Relaxed structures: Pnma SrZrO3(010) on Fm-3m LiH(100)

1 cell of SrZrO3(010) on 4 of LiH(100), with [100] along [011]; the film is strained by −2.4% and −3.1% in the plane and +2.2% along its normal. The learned potential PET-MAD placed the film on the substrate, for up to three pairs of terminations. DFT then relaxed up to 6 Å on each side of the interface, with the rest of the substrate held and the rest of the film rigid, and the same atoms of each slab alone.

The interface (36 H, 36 Li, 30 O, 10 Sr and 10 Zr atoms), relaxed in r2SCAN+rVV10:
122
Lattice="5.6441 0 0 0 5.6441 0 0 0 50.4" pbc="T T F"
H 1.411 1.412 6.689
H 4.234 1.412 6.689
H 1.411 4.234 6.689
H 4.234 4.234 6.689
Li 2.821 2.821 6.752
Li 5.643 2.821 6.752
Li 2.821 5.643 6.752
Li 5.643 5.643 6.752
H 0.001 0.001 8.676
H 2.823 0.001 8.676
Li 1.409 1.412 8.672
Li 4.231 1.412 8.672
H 0.001 2.823 8.676
H 2.823 2.823 8.676
Li 1.409 4.234 8.672
Li 4.231 4.234 8.672
Li 0 0 10.654
Li 2.822 0 10.654
H 1.411 1.411 10.654
H 4.233 1.411 10.654
Li 0 2.822 10.654
Li 2.822 2.822 10.654
H 1.411 4.233 10.654
H 4.233 4.233 10.654
H 0 0 12.65
H 2.822 0 12.65
Li 1.411 1.411 12.65
Li 4.233 1.411 12.65
H 0 2.822 12.65
H 2.822 2.822 12.65
Li 1.411 4.233 12.65
Li 4.233 4.233 12.65
Li 0 0 14.645
Li 2.822 0 14.645
H 1.411 1.411 14.645
H 4.233 1.411 14.645
Li 0 2.822 14.645
Li 2.822 2.822 14.645
H 1.411 4.233 14.645
H 4.233 4.233 14.645
H 0 0 16.641
H 2.822 0 16.641
Li 1.411 1.411 16.641
Li 4.233 1.411 16.641
H 0 2.822 16.641
H 2.822 2.822 16.641
Li 1.411 4.233 16.641
Li 4.233 4.233 16.641
Li 5.643 0.002 18.62
H 1.411 1.411 18.622
H 4.231 1.411 18.613
Li 0 2.822 18.621
Li 2.822 2.822 18.621
H 1.409 4.234 18.613
H 4.233 4.233 18.622
Li 2.821 5.643 18.619
H 5.639 0.008 20.614
Li 1.414 1.4 20.561
Li 4.227 1.396 20.632
H 0.001 2.822 20.605
H 2.823 2.823 20.605
Li 1.405 4.248 20.633
Li 4.235 4.244 20.561
H 2.817 5.636 20.614
H 4.211 1.448 22.464
H 1.389 4.196 22.465
Li 0.021 2.833 22.563
Li 2.844 2.812 22.57
Li 5.601 0.065 22.736
Li 2.779 5.579 22.739
H 1.433 1.501 22.832
H 4.255 4.144 22.832
O 5.477 0.216 24.678
O 2.655 5.429 24.683
Zr 1.482 1.365 25.041
Zr 4.305 4.28 25.041
O 3 2.688 25.282
O 0.179 2.958 25.29
Sr 4.421 1.474 26.985
Sr 1.6 4.171 26.989
O 1.38 1.014 27.063
O 4.205 4.632 27.063
O 3.143 2.54 28.828
O 0.32 3.104 28.838
Zr 1.446 1.409 29.15
Zr 4.265 4.237 29.15
O 2.576 5.359 29.44
O 5.401 0.282 29.45
Sr 4.102 1.391 31.228
O 1.546 1.77 31.231
O 4.345 3.869 31.231
Sr 1.276 4.263 31.229
O 5.394 0.284 33.033
O 2.569 5.36 33.049
Zr 1.443 1.414 33.324
Zr 4.266 4.235 33.323
O 3.133 2.545 33.62
O 0.315 3.109 33.604
O 1.343 1.057 35.421
Sr 4.428 1.435 35.419
Sr 1.613 4.207 35.418
O 4.186 4.601 35.421
O 3.139 2.541 37.226
O 0.319 3.111 37.238
Zr 1.444 1.413 37.514
Zr 4.266 4.235 37.514
O 5.398 0.282 37.811
O 2.573 5.363 37.794
Sr 4.107 1.405 39.595
O 1.53 1.742 39.598
O 4.342 3.906 39.598
Sr 1.284 4.247 39.593
O 5.322 0.347 41.498
O 2.498 5.3 41.499
Zr 1.444 1.428 41.731
Zr 4.264 4.222 41.732
O 3.209 2.46 41.915
O 0.388 3.189 41.913
Sr 4.418 1.319 43.68
Sr 1.596 4.329 43.682
O 1.315 1.145 43.786
O 4.138 4.505 43.785

The strained slab of Pnma SrZrO3(010) alone (30 O, 10 Sr and 10 Zr atoms), relaxed in r2SCAN+rVV10:
50
Lattice="5.6441 0 0 0 5.6441 0 0 0 33.6" pbc="T T F"
O 5.411 0.273 7.249
O 2.589 5.372 7.278
Zr 1.469 1.338 7.606
Zr 4.296 4.309 7.605
O 3 2.666 7.843
O 0.176 2.977 7.855
Sr 4.419 1.488 9.509
Sr 1.601 4.158 9.515
O 1.377 1.019 9.594
O 4.212 4.628 9.594
O 3.139 2.544 11.375
O 0.317 3.102 11.387
Zr 1.445 1.411 11.693
Zr 4.265 4.237 11.693
O 5.407 0.276 11.996
O 2.581 5.365 11.983
Sr 4.102 1.392 13.766
O 1.547 1.771 13.769
O 4.345 3.87 13.769
Sr 1.277 4.264 13.767
O 5.395 0.285 15.572
O 2.569 5.361 15.587
Zr 1.444 1.414 15.862
Zr 4.267 4.236 15.862
O 0.316 3.11 16.142
O 3.134 2.546 16.158
O 1.344 1.058 17.959
Sr 4.429 1.436 17.957
Sr 1.613 4.208 17.956
O 4.187 4.601 17.959
O 3.139 2.541 19.764
O 0.32 3.111 19.776
Zr 1.445 1.414 20.052
Zr 4.267 4.236 20.052
O 5.399 0.283 20.349
O 2.574 5.364 20.333
Sr 4.107 1.406 22.133
O 1.531 1.743 22.136
O 4.343 3.907 22.136
Sr 1.284 4.248 22.131
O 5.322 0.348 24.036
O 2.498 5.301 24.038
Zr 1.444 1.429 24.269
Zr 4.265 4.222 24.27
O 3.21 2.461 24.453
O 0.388 3.19 24.451
Sr 4.418 1.32 26.218
Sr 1.596 4.33 26.22
O 1.316 1.146 26.324
O 4.139 4.506 26.323

The interface (36 H, 36 Li, 30 O, 10 Sr and 10 Zr atoms), relaxed in r2SCAN+rVV10:
122
Lattice="5.6441 0 0 0 5.6441 0 0 0 51.2" pbc="T T F"
H 1.411 1.412 6.85
H 4.234 1.412 6.85
Li 2.821 2.821 6.913
Li 5.643 2.821 6.913
H 1.411 4.234 6.85
H 4.234 4.234 6.85
Li 2.821 5.643 6.913
Li 5.643 5.643 6.913
H 0.001 0.001 8.837
H 2.823 0.001 8.837
Li 1.409 1.412 8.833
Li 4.231 1.412 8.833
H 0.001 2.823 8.837
H 2.823 2.823 8.837
Li 1.409 4.234 8.833
Li 4.231 4.234 8.833
Li 0 0 10.815
Li 2.822 0 10.815
H 1.411 1.411 10.815
H 4.233 1.411 10.815
Li 0 2.822 10.815
Li 2.822 2.822 10.815
H 1.411 4.233 10.815
H 4.233 4.233 10.815
H 0 0 12.811
H 2.822 0 12.811
Li 1.411 1.411 12.811
Li 4.233 1.411 12.811
H 0 2.822 12.811
H 2.822 2.822 12.811
Li 1.411 4.233 12.811
Li 4.233 4.233 12.811
Li 0 0 14.806
Li 2.822 0 14.806
H 1.411 1.411 14.806
H 4.233 1.411 14.806
Li 0 2.822 14.806
Li 2.822 2.822 14.806
H 1.411 4.233 14.806
H 4.233 4.233 14.806
H 0 0 16.802
H 2.822 0 16.802
Li 1.411 1.411 16.802
Li 4.233 1.411 16.802
H 0 2.822 16.802
H 2.822 2.822 16.802
Li 1.411 4.233 16.802
Li 4.233 4.233 16.802
Li 2.822 0.003 18.799
Li 5.643 0.002 18.768
H 1.41 1.409 18.786
H 4.232 1.409 18.786
Li 2.821 2.816 18.768
Li 5.644 2.815 18.799
H 1.41 4.232 18.782
H 4.232 4.231 18.782
H 0 2.832 20.733
Li 1.409 4.232 20.749
Li 4.231 4.226 20.749
H 2.822 5.627 20.733
Li 1.409 1.405 20.8
Li 4.231 1.409 20.801
H 2.818 2.833 20.761
H 5.64 5.626 20.762
Li 2.81 2.831 22.543
Li 5.633 5.625 22.544
H 1.409 1.399 22.885
H 4.229 1.41 22.885
H 1.401 4.244 23.069
H 4.225 4.208 23.069
Li 2.862 0.039 23.47
Li 0.04 2.762 23.47
O 2.817 0.236 25.366
O 5.636 2.556 25.366
Sr 0.224 0.039 25.463
Sr 3.05 2.749 25.462
O 1.846 3.861 27.242
O 4.668 4.57 27.247
Zr 0.086 2.816 27.431
Zr 2.906 5.616 27.431
O 1.149 1.052 27.649
O 3.973 1.735 27.651
O 0.166 3.128 29.546
O 2.977 5.303 29.546
Sr 2.753 2.793 29.555
Sr 5.573 5.642 29.559
O 1.212 1.108 31.366
O 4.037 1.676 31.35
Zr 0.086 2.805 31.641
Zr 2.909 5.627 31.64
O 1.776 3.936 31.937
O 4.602 4.501 31.921
O 2.829 0.348 33.738
O 5.63 2.449 33.737
Sr 3.071 2.827 33.735
Sr 0.255 5.598 33.735
O 1.782 3.932 35.543
O 4.606 4.502 35.555
Zr 0.087 2.805 35.83
Zr 2.909 5.627 35.831
O 1.216 1.11 36.111
O 4.041 1.674 36.128
Sr 5.563 0.011 37.926
Sr 2.745 2.783 37.924
O 0.189 3.162 37.928
O 2.987 5.261 37.927
O 1.212 1.108 39.746
O 4.037 1.676 39.73
Zr 0.084 2.806 40.01
Zr 2.904 5.627 40.009
O 1.788 3.926 40.314
O 4.61 4.506 40.302
O 2.847 0.358 42.105
O 0.014 2.431 42.104
Sr 3.056 2.875 42.186
Sr 0.237 5.561 42.18
O 1.653 4.042 43.874
O 4.474 4.386 43.863
Zr 2.931 0.054 44.099
Zr 0.106 2.733 44.097
O 1.213 1.106 44.395
O 4.036 1.677 44.423

The strained slab of Pnma SrZrO3(010) alone (30 O, 10 Sr and 10 Zr atoms), relaxed in r2SCAN+rVV10:
50
Lattice="5.6441 0 0 0 5.6441 0 0 0 33.6" pbc="T T F"
O 2.791 0.239 7.271
O 5.611 2.531 7.271
Sr 0.237 0.067 7.384
Sr 3.061 2.703 7.383
O 1.852 3.843 9.14
O 4.673 4.571 9.144
Zr 0.085 2.812 9.327
Zr 2.906 5.603 9.327
O 1.145 1.043 9.555
O 3.968 1.727 9.557
Sr 2.747 2.783 11.462
O 0.162 3.122 11.451
O 2.974 5.292 11.451
Sr 5.568 5.634 11.465
O 1.209 1.099 13.269
O 4.034 1.668 13.253
Zr 0.083 2.797 13.544
Zr 2.906 5.619 13.543
O 1.773 3.928 13.84
O 4.599 4.492 13.824
O 2.826 0.34 15.641
O 5.628 2.44 15.64
Sr 3.068 2.818 15.639
Sr 0.253 5.59 15.638
O 1.779 3.924 17.446
O 4.603 4.494 17.458
Zr 0.085 2.796 17.734
Zr 2.907 5.619 17.734
O 1.213 1.102 18.014
O 4.038 1.665 18.031
Sr 5.56 0.002 19.829
Sr 2.742 2.774 19.828
O 0.186 3.153 19.831
O 2.985 5.252 19.831
O 1.209 1.099 21.649
O 4.034 1.668 21.633
Zr 0.081 2.798 21.913
Zr 2.902 5.618 21.913
O 1.785 3.918 22.218
O 4.607 4.497 22.205
O 2.844 0.349 24.009
O 0.011 2.423 24.008
Sr 3.054 2.866 24.089
Sr 0.234 5.552 24.084
O 1.651 4.033 25.777
O 4.471 4.377 25.766
Zr 2.929 0.046 26.002
Zr 0.103 2.724 26.001
O 1.21 1.098 26.298
O 4.033 1.669 26.326
